Relaxed structures: P42/nmc HfO2(001) on P63/mmc MoTe2(0001)

5 cells of HfO2(001) on 6 of MoTe2(0001), with [100] along [11-20]; the film is strained by +3.4% and −0.5% in the plane and −0.4% along its normal. The learned potential PET-MAD placed the film on the substrate, for up to three pairs of terminations. DFT then relaxed up to 6 Å on each side of the interface, with the rest of the substrate held and the rest of the film rigid, and the same atoms of each slab alone.

The interface (35 Hf, 24 Mo, 70 O and 48 Te atoms), relaxed in r2SCAN+rVV10:
177
Lattice="3.5458 0 0 0 18.4246 0 0 0 60.48" pbc="T T F"
Te 1.768 1.024 7.635
Te 3.541 4.094 7.635
Te 1.768 7.165 7.635
Te 3.541 10.236 7.635
Te 1.768 13.307 7.635
Te 3.541 16.378 7.635
Mo 3.539 2.048 9.425
Mo 1.766 5.119 9.425
Mo 3.539 8.19 9.425
Mo 1.766 11.26 9.425
Mo 3.539 14.331 9.425
Mo 1.766 17.402 9.425
Te 1.767 1.024 11.219
Te 3.54 4.094 11.219
Te 1.767 7.165 11.219
Te 3.54 10.236 11.219
Te 1.767 13.307 11.219
Te 3.54 16.377 11.219
Te 0 2.047 14.696
Te 1.773 5.118 14.696
Te 0 8.189 14.696
Te 1.773 11.259 14.696
Te 0 14.33 14.696
Te 1.773 17.401 14.696
Mo 1.773 1.024 16.492
Mo 0 4.094 16.492
Mo 1.773 7.165 16.492
Mo 0 10.236 16.492
Mo 1.773 13.307 16.492
Mo 0 16.377 16.492
Te 0 2.047 18.287
Te 1.773 5.118 18.287
Te 0 8.189 18.287
Te 1.773 11.259 18.287
Te 0 14.33 18.287
Te 1.773 17.401 18.287
Te 1.773 1.024 21.816
Te 0 4.094 21.816
Te 1.773 7.165 21.816
Te 0 10.236 21.816
Te 1.773 13.307 21.816
Te 0 16.377 21.816
Mo 0 2.047 23.611
Mo 1.773 5.118 23.611
Mo 0 8.189 23.611
Mo 1.773 11.259 23.611
Mo 0 14.33 23.611
Mo 1.773 17.401 23.611
Te 1.773 1.024 25.407
Te 0 4.094 25.407
Te 1.773 7.165 25.407
Te 0 10.236 25.407
Te 1.773 13.307 25.407
Te 0 16.377 25.407
Te 0.007 8.17 28.825
Te 1.756 11.274 28.803
Te 1.76 5.088 28.901
Te 0.007 14.363 28.861
Te 1.758 17.419 28.936
Te 0.005 2.036 28.955
Mo 1.782 7.176 30.637
Mo 3.525 10.238 30.587
Mo 1.783 13.3 30.627
Mo 3.53 4.105 30.72
Mo 3.528 16.368 30.71
Mo 1.78 1.023 30.755
Te 0.019 8.224 32.406
Te 1.741 11.236 32.381
Te 0.021 14.275 32.442
Te 0.015 2.073 32.538
Te 1.749 5.177 32.483
Te 1.746 17.37 32.518
O 2.713 0.379 35.462
O 2.767 4.037 35.464
O 2.437 7.717 35.464
O 2.838 11.448 35.462
O 2.459 15.15 35.458
Hf 0.956 0.379 36.403
Hf 1.011 4.065 36.402
Hf 0.644 7.747 36.396
Hf 1.085 11.439 36.396
Hf 0.665 15.124 36.394
O 0.89 2.223 37.281
O 0.848 5.909 37.275
O 0.865 9.595 37.26
O 0.866 13.281 37.266
O 0.851 16.961 37.279
O 2.608 0.403 38.047
O 2.59 4.091 38.053
O 2.701 7.777 38.061
O 2.566 11.461 38.061
O 2.697 15.143 38.056
Hf 2.625 2.213 38.951
Hf 2.638 5.899 38.955
Hf 2.639 9.586 38.956
Hf 2.63 13.273 38.955
Hf 2.644 16.956 38.953
O 0.857 2.605 39.917
O 0.867 6.29 39.919
O 0.861 9.974 39.916
O 0.864 13.658 39.917
O 0.864 17.345 39.917
O 2.634 0.787 40.633
O 2.637 4.474 40.635
O 2.631 8.161 40.637
O 2.638 11.842 40.635
O 2.632 15.525 40.634
Hf 0.862 0.364 41.601
Hf 0.862 4.049 41.601
Hf 0.862 7.734 41.601
Hf 0.862 11.419 41.601
Hf 0.862 15.104 41.601
O 0.862 2.206 42.602
O 0.862 5.891 42.602
O 0.862 9.576 42.602
O 0.862 13.261 42.602
O 0.862 16.946 42.602
O 2.635 0.364 43.136
O 2.635 4.049 43.136
O 2.635 7.734 43.136
O 2.635 11.418 43.136
O 2.635 15.103 43.136
Hf 2.635 2.206 44.138
Hf 2.635 5.891 44.138
Hf 2.635 9.576 44.138
Hf 2.635 13.261 44.138
Hf 2.635 16.946 44.138
O 0.862 2.207 45.185
O 0.862 5.892 45.185
O 0.862 9.577 45.185
O 0.862 13.262 45.185
O 0.862 16.947 45.185
O 2.635 0.364 45.687
O 2.635 4.049 45.687
O 2.635 7.734 45.687
O 2.635 11.419 45.687
O 2.635 15.104 45.687
Hf 0.862 0.364 46.734
Hf 0.862 4.049 46.734
Hf 0.862 7.734 46.734
Hf 0.862 11.419 46.734
Hf 0.862 15.104 46.734
O 0.862 2.207 47.705
O 0.862 5.892 47.705
O 0.862 9.576 47.705
O 0.862 13.261 47.705
O 0.862 16.946 47.705
O 2.628 0.365 48.341
O 2.628 4.05 48.341
O 2.628 7.735 48.341
O 2.628 11.42 48.341
O 2.628 15.105 48.341
Hf 2.613 2.207 49.294
Hf 2.613 5.892 49.294
Hf 2.613 9.577 49.294
Hf 2.613 13.262 49.294
Hf 2.613 16.947 49.294
O 0.843 2.22 50.272
O 0.843 5.905 50.272
O 0.843 9.59 50.272
O 0.843 13.275 50.272
O 0.843 16.96 50.272
O 2.615 0.381 51.037
O 2.615 4.066 51.037
O 2.615 7.751 51.037
O 2.615 11.436 51.037
O 2.615 15.121 51.037
Hf 0.841 0.377 51.972
Hf 0.841 4.062 51.972
Hf 0.841 7.747 51.972
Hf 0.841 11.431 51.972
Hf 0.841 15.116 51.972
O 0.837 2.22 52.859
O 0.837 5.905 52.859
O 0.837 9.59 52.859
O 0.837 13.275 52.859
O 0.837 16.96 52.859

The strained slab of P42/nmc HfO2(001) alone (35 Hf and 70 O atoms), relaxed in r2SCAN+rVV10:
105
Lattice="3.5458 0 0 0 18.4246 0 0 0 30.72" pbc="T T F"
O 2.705 0.381 6.668
O 2.668 4.075 6.669
O 2.506 7.763 6.667
O 2.754 11.443 6.665
O 2.498 15.123 6.666
Hf 0.949 0.387 7.617
Hf 0.905 4.078 7.619
Hf 0.708 7.765 7.614
Hf 1.007 11.446 7.612
Hf 0.699 15.127 7.612
O 0.866 2.232 8.49
O 0.842 5.923 8.489
O 0.853 9.606 8.487
O 0.849 13.288 8.487
O 0.849 16.969 8.489
O 2.598 0.411 9.259
O 2.61 4.099 9.257
O 2.677 7.785 9.264
O 2.572 11.468 9.264
O 2.681 15.151 9.264
Hf 2.629 2.223 10.164
Hf 2.639 5.908 10.166
Hf 2.639 9.594 10.168
Hf 2.633 13.277 10.167
Hf 2.642 16.963 10.166
O 0.859 2.613 11.127
O 0.866 6.296 11.129
O 0.861 9.982 11.13
O 0.864 13.666 11.13
O 0.863 17.352 11.129
O 2.637 0.796 11.846
O 2.638 4.48 11.846
O 2.635 8.165 11.847
O 2.64 11.848 11.847
O 2.635 15.534 11.847
Hf 0.864 0.373 12.815
Hf 0.864 4.058 12.815
Hf 0.864 7.743 12.815
Hf 0.864 11.428 12.815
Hf 0.864 15.113 12.815
O 0.865 2.215 13.816
O 0.865 5.9 13.816
O 0.865 9.585 13.816
O 0.865 13.27 13.816
O 0.865 16.955 13.816
O 2.638 0.372 14.35
O 2.638 4.057 14.35
O 2.638 7.742 14.35
O 2.638 11.427 14.35
O 2.638 15.112 14.35
Hf 2.638 2.215 15.351
Hf 2.638 5.9 15.351
Hf 2.638 9.585 15.351
Hf 2.638 13.27 15.351
Hf 2.638 16.955 15.351
O 0.865 2.216 16.398
O 0.865 5.9 16.398
O 0.865 9.585 16.398
O 0.865 13.27 16.398
O 0.865 16.955 16.398
O 2.638 0.373 16.901
O 2.638 4.058 16.901
O 2.638 7.743 16.901
O 2.638 11.428 16.901
O 2.638 15.113 16.901
Hf 0.864 0.373 17.948
Hf 0.864 4.058 17.948
Hf 0.864 7.743 17.948
Hf 0.864 11.428 17.948
Hf 0.864 15.113 17.948
O 0.864 2.215 18.918
O 0.864 5.9 18.918
O 0.864 9.585 18.918
O 0.864 13.27 18.918
O 0.864 16.955 18.918
O 2.631 0.374 19.555
O 2.631 4.059 19.555
O 2.631 7.744 19.555
O 2.631 11.428 19.555
O 2.631 15.113 19.555
Hf 2.616 2.216 20.508
Hf 2.616 5.901 20.508
Hf 2.616 9.586 20.508
Hf 2.616 13.271 20.508
Hf 2.616 16.956 20.508
O 0.846 2.229 21.485
O 0.846 5.914 21.485
O 0.846 9.598 21.485
O 0.846 13.284 21.485
O 0.846 16.968 21.485
O 2.618 0.39 22.251
O 2.618 4.075 22.251
O 2.618 7.76 22.251
O 2.618 11.445 22.251
O 2.618 15.13 22.251
Hf 0.844 0.385 23.186
Hf 0.844 4.07 23.186
Hf 0.844 7.755 23.186
Hf 0.844 11.44 23.186
Hf 0.844 15.125 23.186
O 0.84 2.229 24.072
O 0.84 5.914 24.072
O 0.84 9.599 24.072
O 0.84 13.284 24.072
O 0.84 16.968 24.072
